Relaxed structures: Cmc21 SrBi2Ta2O9(100) on P63/mmc CuAlO2(10-10)

2 cells of SrBi2Ta2O9(100) on 2 of CuAlO2(10-10), with [010] along [1-210]; the film is strained by +2.4% and +2.4% in the plane and −1.4% along its normal. The learned potential PET-MAD placed the film on the substrate, for up to three pairs of terminations. DFT then relaxed up to 6 Å on each side of the interface, with the rest of the substrate held and the rest of the film rigid, and the same atoms of each slab alone.

The strained slab of Cmc21 SrBi2Ta2O9(100) alone (16 Bi, 72 O, 8 Sr and 16 Ta atoms), relaxed in r2SCAN+rVV10:
112
Lattice="5.667 0 0 0 11.297 0 0 0 38.4" pbc="T T F"
O 0.311 2.734 6.881
O 5.499 5.556 6.88
O 0.311 8.381 6.881
O 5.499 11.205 6.88
Bi 0.986 1.153 7.992
Bi 4.826 3.978 7.997
Bi 0.987 6.801 7.992
Bi 4.827 9.627 7.996
O 4.898 1.435 9.265
O 0.916 4.264 9.266
O 4.898 7.083 9.265
O 0.916 9.912 9.266
O 2.876 0.028 11.02
O 2.94 2.853 11.013
O 2.876 5.677 11.02
O 2.94 8.501 11.013
Ta 4.345 1.323 11.066
Ta 1.478 4.147 11.065
Ta 4.345 6.972 11.066
Ta 1.478 9.796 11.065
O 0.125 2.788 11.485
O 0.025 5.614 11.49
O 0.125 8.436 11.485
O 0.025 11.262 11.49
Sr 1.514 1.306 13.098
O 4.087 1.474 13.099
Sr 4.316 4.125 13.099
O 1.72 4.284 13.097
Sr 1.514 6.955 13.098
O 4.087 7.123 13.099
Sr 4.316 9.773 13.099
O 1.72 9.933 13.097
O 0.131 2.78 14.789
O 0.011 5.6 14.79
O 0.131 8.429 14.789
O 0.011 11.249 14.79
O 2.96 2.876 15.15
O 2.96 8.525 15.15
O 2.85 0.052 15.154
Ta 4.338 1.31 15.15
Ta 1.495 4.139 15.151
O 2.85 5.701 15.154
Ta 4.338 6.958 15.15
Ta 1.495 9.787 15.151
O 4.673 1.51 16.985
O 1.146 4.323 16.988
O 4.673 7.159 16.985
O 1.146 9.971 16.988
Bi 1.344 0.91 17.998
Bi 4.569 3.714 17.965
Bi 1.344 6.559 17.998
Bi 4.569 9.362 17.965
O 0.2 2.559 19.241
O 3.037 2.557 19.163
O 2.83 5.399 19.173
O 5.659 5.395 19.238
O 0.2 8.208 19.241
O 3.037 8.206 19.163
O 2.83 11.048 19.173
O 5.659 11.043 19.238
Bi 4.18 0.908 20.417
Bi 1.737 3.717 20.437
Bi 4.18 6.557 20.417
Bi 1.737 9.366 20.437
O 1.84 1.507 21.419
O 3.98 4.329 21.414
O 1.84 7.156 21.419
O 3.98 9.977 21.414
O 0.015 0.053 23.249
O 0.015 5.702 23.249
Ta 1.503 1.308 23.253
O 0.128 2.878 23.254
Ta 4.33 4.137 23.253
Ta 1.503 6.957 23.253
O 0.128 8.527 23.254
Ta 4.33 9.785 23.253
O 2.965 2.779 23.611
O 2.843 5.599 23.613
O 2.965 8.427 23.611
O 2.843 11.247 23.613
Sr 4.347 1.306 25.304
O 1.254 1.474 25.305
Sr 1.483 4.125 25.304
O 4.553 4.284 25.303
Sr 4.347 6.955 25.304
O 1.254 7.123 25.305
Sr 1.483 9.773 25.304
O 4.553 9.933 25.303
O 2.954 2.79 26.916
O 2.861 5.616 26.912
O 2.954 8.439 26.916
O 2.861 11.265 26.912
Ta 1.515 1.321 27.334
Ta 4.311 4.146 27.337
Ta 1.515 6.97 27.334
Ta 4.311 9.795 27.337
O 0.049 0.025 27.381
O 0.097 2.849 27.386
O 0.049 5.673 27.381
O 0.097 8.497 27.386
O 2.062 1.429 29.139
O 3.756 4.253 29.138
O 2.062 7.077 29.139
O 3.756 9.902 29.138
Bi 3.813 1.129 30.405
Bi 2.002 3.951 30.402
Bi 3.813 6.777 30.405
Bi 2.002 9.6 30.402
O 3.176 2.723 31.525
O 2.632 5.549 31.522
O 3.176 8.371 31.525
O 2.632 11.198 31.522
